Relaxed surfaces of ThZrO4 (P2/c)

Miller indices refer to the conventional cell with roughly a = 5.3 Å, b = 5.6 Å, c = 5.5 Å, beta = 96.0°. A slab's termination, or an adsorbate's site, needn't be the most stable one. Unless it was free, the lattice is the bulk crystal's, which may come from another functional.

A (11-1) slab (32 O, 8 Th and 8 Zr atoms), relaxed in r2SCAN:
48
Lattice="7.3144 0 0 -3.5285 6.8618 0 0 0 27.4926" pbc="T T F"
O 1.108 0.171 7.994
O -1.139 2.909 8.047
O 2.773 2.671 8.293
O 0.712 6.457 8.346
Th 6.388 0.596 8.821
Th 0.888 4.093 8.879
Zr 2.659 0.763 9.006
O 3.051 5.141 9.034
Zr 4.558 3.708 9.113
O -1.157 4.853 9.794
O 4.603 1.842 9.916
O 0.748 1.928 10.015
O 2.61 0.414 11.12
O 1.193 4.516 11.149
O 6.304 0.218 11.267
O 4.206 4.034 11.487
Zr 0.801 1.434 11.998
Th -0.937 5.049 12.069
Th 4.47 1.65 12.194
Zr 2.724 5.264 12.234
O -0.731 2.709 12.493
O 2.349 2.364 12.971
O -2.756 6.414 12.98
O 0.85 6.319 13.194
O 2.679 4.889 14.298
O 4.708 1.982 14.522
O -1.03 4.794 14.513
O 0.474 1.636 15
Th 2.587 2.696 15.299
Zr 0.804 5.944 15.259
Th -2.849 6.158 15.424
Zr -1.058 2.912 15.495
O 2.851 0.312 16.006
O 0.753 4.128 16.226
O 2.336 6.692 16.344
O 4.447 3.932 16.373
O -1.005 2.418 17.477
O 2.454 2.504 17.576
O -2.629 6.355 17.699
Zr 2.499 0.638 18.38
Zr 4.398 3.583 18.487
O 0.477 6.066 18.458
Th 6.169 0.252 18.614
Th 0.669 3.75 18.672
O 2.816 4.751 19.146
O 4.284 1.675 19.2
O 0.882 1.437 19.445
O -1.365 4.175 19.499

A (010) slab (16 O, 4 Th and 4 Zr atoms), relaxed in r2SCAN:
24
Lattice="5.3421 0 0 -0.5108 5.4917 0 0 0 26.0237" pbc="T T F"
O 1.463 0.168 7.879
O 3.624 2.577 7.879
Th -0.383 4.119 8.785
Zr 2.543 1.373 9.005
O 3.966 0.045 9.823
O 1.121 2.701 9.823
O 3.685 2.803 10.566
O 0.891 5.435 10.566
Zr 2.288 4.119 11.338
Th -0.128 1.373 11.682
O 1.013 3.192 12.584
O 3.563 5.045 12.584
O 1.268 0.446 13.439
O 3.819 2.299 13.439
Th -0.383 4.119 14.341
Zr 2.543 1.373 14.686
O 3.941 0.057 15.458
O 1.146 2.689 15.458
O 3.71 2.79 16.201
O 0.866 5.447 16.201
Zr 2.288 4.119 17.018
Th -0.128 1.373 17.238
O 1.207 2.914 18.145
O 3.368 5.323 18.145

A (111) slab (32 O, 8 Th and 8 Zr atoms), relaxed in r2SCAN:
48
Lattice="7.7159 0 0 3.6637 6.9278 0 0 0 27.2132" pbc="T T F"
O 4.235 6.597 7.92
O 6.405 2.283 8.328
O 3.06 2.755 8.364
O 8.493 6.477 8.475
Zr 4.656 1.615 8.942
Th 8.529 1.613 8.939
Th 2.891 5.203 8.981
Zr 6.883 5.363 9.37
O 8.406 3.998 9.626
O 5.049 4.571 9.739
O 2.758 0.364 9.815
O 7.104 0.286 10.26
O 4.692 1.983 10.924
O 2.732 4.641 11.29
O 1.2 1.955 11.433
O 7.062 5.24 11.447
Zr 8.671 3.93 11.903
Th 4.884 4.046 12.049
Th 3.142 0.682 12.149
Zr 7.139 0.733 12.22
O 6.819 2.74 12.716
O 4.687 6.383 12.694
O 9.007 6.923 12.789
O 3.355 2.735 13.301
O 8.697 4.314 13.912
O 3.045 0.126 14.425
O 7.365 0.667 14.519
O 5.233 4.309 14.497
Zr 4.913 6.316 14.993
Th 8.91 6.367 15.064
Th 7.168 3.003 15.164
Zr 3.381 3.119 15.31
O 4.99 1.81 15.767
O 3.136 5.094 15.78
O 1.604 2.409 15.923
O 7.36 5.067 16.289
O 4.948 6.763 16.953
O 9.294 6.685 17.398
O 7.003 2.479 17.474
O 3.646 3.052 17.587
Zr 5.169 1.686 17.843
Th 1.445 1.846 18.232
Th 3.523 5.436 18.274
Zr 7.396 5.435 18.272
O 3.559 0.573 18.738
O 8.992 4.294 18.85
O 5.647 4.766 18.885
O 7.817 0.453 19.293
